Relaxed crystal structures

Sr3Zn3In2 (Cmcm), relaxed in r2SCAN:
{"group": "Cmcm", "cell": {"a": 4.841, "b": 11.453, "c": 16.057}, "sites": [["Sr", "4c", 0, 0.105, 0.25], ["Sr", "8f", 0, 0.3996, 0.1036], ["Zn", "4c", 0, 0.8079, 0.25], ["Zn", "8f", 0, 0.1056, 0.0362], ["In", "8f", 0, 0.3035, 0.5984]]}

Sr3Ni4As4 (Immm), relaxed in r2SCAN:
{"group": "Immm", "cell": {"a": 4.126, "b": 4.305, "c": 23.978}, "sites": [["Sr", "2a", 0, 0, 0], ["Sr", "4j", 0.5, 0, 0.1506], ["Ni", "4i", 0, 0, 0.2491], ["Ni", "4j", 0.5, 0, 0.3998], ["As", "4i", 0, 0, 0.4429], ["As", "4j", 0.5, 0, 0.3008]]}

Sr3Ni4As4 (C2/m), relaxed in r2SCAN:
{"group": "I2/m", "cell": {"a": 4.312, "b": 4.125, "c": 23.973, "beta": 90.12}, "sites": [["Sr", "2a", 0, 0, 0], ["Sr", "4i", 0.5005, 0, 0.6506], ["Ni", "4i", 0.0211, 0, 0.2493], ["Ni", "4i", 0.4973, 0, 0.8997], ["As", "4i", -0.0002, 0, 0.4429], ["As", "4i", 0.4921, 0, 0.8008]]}

Sr4Zn3Ge (Amm2), relaxed in r2SCAN:
{"group": "Amm2", "cell": {"a": 9.071, "b": 4.662, "c": 11.614}, "sites": [["Sr", "2a", 0, 0, 0.9966], ["Sr", "2b", 0.5, 0, -0.01], ["Sr", "4c", 0.2365, 0, 0.2759], ["Ge", "2a", 0, 0, 0.6997], ["Zn", "2b", 0.5, 0, 0.6869], ["Zn", "4c", 0.2472, 0, 0.5811]]}

Sr4Zn3Ge (C2/m), relaxed in r2SCAN:
{"group": "C2/m", "cell": {"a": 14.758, "b": 4.651, "c": 14.779, "beta": 103.99}, "sites": [["Sr", "4i", 0.1171, 0, 0.2528], ["Sr", "4i", 0.14, 0, 0.9953], ["Sr", "4i", 0.3658, 0, 0.5071], ["Sr", "4i", 0.3749, 0, 0.2316], ["Zn", "4i", 0.0377, 0, 0.5927], ["Zn", "4i", 0.2173, 0, 0.6648], ["Zn", "4i", 0.4628, 0, 0.912], ["Ge", "4i", 0.2817, 0, 0.8488]]}
